Relaxed structures: P63/mmc Hf2S(0001) on R-3m NaInSe2(10-14)

10 cells of Hf2S(0001) on 3 of NaInSe2(10-14), with [5-4-10] along [3-2-1-1]; the film is strained by +3.3% and −2.3% in the plane and −0.4% along its normal. The learned potential PET-MAD placed the film on the substrate, for up to three pairs of terminations. DFT then relaxed up to 6 Å on each side of the interface, with the rest of the substrate held and the rest of the film rigid, and the same atoms of each slab alone.

The interface (40 Hf, 24 In, 24 Na, 20 S and 48 Se atoms), relaxed in r2SCAN+rVV10:
156
Lattice="3.9795 8.2879 0 -7.959 8.2879 0 0 0 46.08" pbc="T T F"
Se -3.973 5.413 6.574
Se 0.006 5.413 6.574
Se -3.973 13.701 6.574
Na -1.984 3.137 6.787
Na -5.964 11.424 6.787
Na -1.984 11.424 6.787
Se -0.001 0.827 6.902
Se -3.981 9.115 6.902
Se -0.001 9.115 6.902
In -5.964 7.156 7.072
In -1.985 7.156 7.072
In 1.995 7.156 7.072
Na -3.979 5.081 9.606
Na 0 5.081 9.606
Na -3.979 13.369 9.606
In 0.001 0.967 9.665
Se -5.97 7.309 9.722
Se -1.99 7.309 9.722
Se 1.989 7.309 9.722
In -3.979 9.254 9.665
In 0.001 9.255 9.665
Se -1.989 2.865 9.771
Se -5.969 11.153 9.771
Se -1.989 11.153 9.771
Se 0 0.954 12.453
Se -3.979 9.242 12.453
Se 0 9.242 12.453
In -1.99 2.878 12.552
Na -5.969 7.022 12.552
Na -1.99 7.022 12.552
Na 1.99 7.022 12.552
In -5.969 11.166 12.552
In -1.99 11.166 12.552
Se -3.979 4.801 12.651
Se 0 4.801 12.651
Se -3.979 13.089 12.651
Se -1.99 2.865 15.321
Se -5.969 11.153 15.321
Se -1.99 11.153 15.321
Na 0 0.645 15.42
In -3.979 4.789 15.42
In 0 4.789 15.42
Na -3.979 8.933 15.42
Na 0 8.933 15.42
In -3.979 13.077 15.42
Se -5.969 6.712 15.519
Se -1.99 6.712 15.519
Se 1.99 6.712 15.519
Se -3.979 4.776 18.189
Se 0 4.776 18.189
Se -3.979 13.064 18.189
Na -1.99 2.556 18.288
In -5.969 6.699 18.288
In -1.99 6.699 18.288
In 1.99 6.699 18.288
Na -5.969 10.843 18.288
Na -1.99 10.843 18.288
Se 0 0.335 18.387
Se -3.979 8.623 18.387
Se 0 8.623 18.387
Se -5.969 6.687 21.058
Se -1.99 6.687 21.058
Se 1.99 6.687 21.058
In 0 0.322 21.156
Na -3.979 4.466 21.156
Na 0 4.466 21.156
In -3.979 8.61 21.156
In 0 8.61 21.156
Na -3.979 12.754 21.156
Se -1.99 2.246 21.255
Se -5.969 10.534 21.255
Se -1.99 10.534 21.255
Na -2.145 14.268 23.811
In -2.28 2.525 23.901
Se -7.812 8.403 23.88
Se -4.071 8.437 23.903
In -5.975 10.397 23.882
Na 1.928 6.272 23.985
Na -1.868 6.457 23.969
Se 0.264 8.516 24.09
In -2.05 10.532 24.392
Se -0.036 3.876 24.61
Se -3.847 4.533 24.692
Se -4.356 12.428 24.672
Na -5.823 7.94 26.071
Na 2.685 8.814 26.105
Na -0.927 8.413 26.767
In -0.134 4.657 27.244
In -3.079 5.091 27.247
In -4.879 12.23 27.258
Se 2.068 6.846 27.837
Se -3.862 8.389 27.906
Se -7.193 9.559 27.862
Se 1.399 10.372 27.871
Se -1.828 11.005 27.931
Se -2.535 14.258 27.867
Hf -3.86 15.809 29.637
Hf -0.647 2.582 29.696
Hf -1.484 5.901 29.738
Hf -4.638 6.581 29.729
Hf 0.862 8.335 29.72
Hf -5.362 9.947 29.718
Hf 1.699 4.977 29.761
Hf -2.18 9.094 29.79
Hf 0.068 11.644 29.762
Hf -3.094 12.445 29.767
Hf -5.984 8.079 32.047
Hf 2.777 8.937 32.032
Hf 1.201 3.105 32.063
Hf -1.992 3.966 32.06
Hf 0.38 6.449 32.075
Hf -2.812 7.253 32.103
Hf -0.395 9.755 32.117
Hf -3.578 10.567 32.092
Hf -1.218 13.052 32.101
Hf -4.393 13.929 32.062
S -0.137 4.534 33.821
S -3.327 5.359 33.837
S 2.247 7.037 33.824
S -0.938 7.852 33.843
S -4.132 8.678 33.837
S -7.307 9.504 33.814
S 1.467 10.348 33.831
S -4.914 12.002 33.822
S -2.535 14.49 33.832
S -1.733 11.168 33.853
Hf 1.184 3.118 35.581
Hf -1.999 3.947 35.581
Hf 0.388 6.433 35.581
Hf -2.795 7.262 35.581
Hf -5.979 8.091 35.581
Hf 2.776 8.92 35.581
Hf -0.408 9.748 35.581
Hf -3.591 10.577 35.581
Hf -1.204 13.063 35.581
Hf -4.387 13.892 35.581
Hf -0.667 2.527 37.988
Hf 1.721 5.013 37.988
Hf -1.463 5.842 37.988
Hf -4.646 6.67 37.988
Hf 0.925 8.328 37.988
Hf -2.258 9.157 37.988
Hf -5.442 9.986 37.988
Hf 0.129 11.643 37.988
Hf -3.054 12.472 37.988
Hf -3.85 15.787 37.988
S -0.134 4.417 39.513
S -3.318 5.246 39.513
S 2.254 6.904 39.513
S -0.93 7.733 39.513
S -4.114 8.561 39.513
S -7.297 9.39 39.513
S 1.458 10.219 39.513
S -1.726 11.048 39.513
S -4.91 11.877 39.513
S -2.522 14.363 39.513

The strained slab of P63/mmc Hf2S(0001) alone (40 Hf and 20 S atoms), relaxed in r2SCAN+rVV10:
60
Lattice="3.9795 8.2879 0 -7.959 8.2879 0 0 0 23.04" pbc="T T F"
Hf -0.668 2.511 6.636
Hf 1.72 4.998 6.636
Hf -1.464 5.827 6.636
Hf -4.647 6.655 6.636
Hf 0.924 8.313 6.636
Hf -2.26 9.142 6.636
Hf -5.443 9.971 6.636
Hf 0.128 11.628 6.636
Hf -3.055 12.457 6.636
Hf -3.851 15.772 6.636
Hf 1.187 3.116 8.951
Hf -1.997 3.945 8.951
Hf 0.391 6.431 8.951
Hf -2.792 7.26 8.951
Hf -5.976 8.089 8.951
Hf 2.779 8.918 8.951
Hf -0.405 9.746 8.951
Hf -3.588 10.575 8.951
Hf -1.201 13.062 8.951
Hf -4.384 13.89 8.951
S -0.136 4.533 10.717
S -3.32 5.361 10.717
S 2.252 7.019 10.717
S -0.932 7.848 10.717
S -4.116 8.677 10.717
S -7.299 9.505 10.717
S 1.456 10.334 10.717
S -1.728 11.163 10.717
S -4.911 11.992 10.717
S -2.524 14.478 10.717
Hf 1.188 3.111 12.467
Hf -1.996 3.94 12.467
Hf 0.392 6.426 12.467
Hf -2.791 7.255 12.467
Hf -5.975 8.084 12.467
Hf 2.78 8.913 12.467
Hf -0.404 9.741 12.467
Hf -3.587 10.57 12.467
Hf -1.2 13.057 12.467
Hf -4.383 13.885 12.467
Hf -0.663 2.52 14.874
Hf 1.725 5.006 14.874
Hf -1.459 5.835 14.874
Hf -4.642 6.664 14.874
Hf 0.929 8.321 14.874
Hf -2.255 9.15 14.874
Hf -5.438 9.979 14.874
Hf 0.133 11.636 14.874
Hf -3.05 12.465 14.874
Hf -3.846 15.78 14.874
S -0.13 4.411 16.4
S -3.314 5.239 16.4
S 2.257 6.897 16.4
S -0.926 7.726 16.4
S -4.11 8.555 16.4
S -7.293 9.383 16.4
S 1.462 10.212 16.4
S -1.722 11.041 16.4
S -4.906 11.87 16.4
S -2.518 14.356 16.4
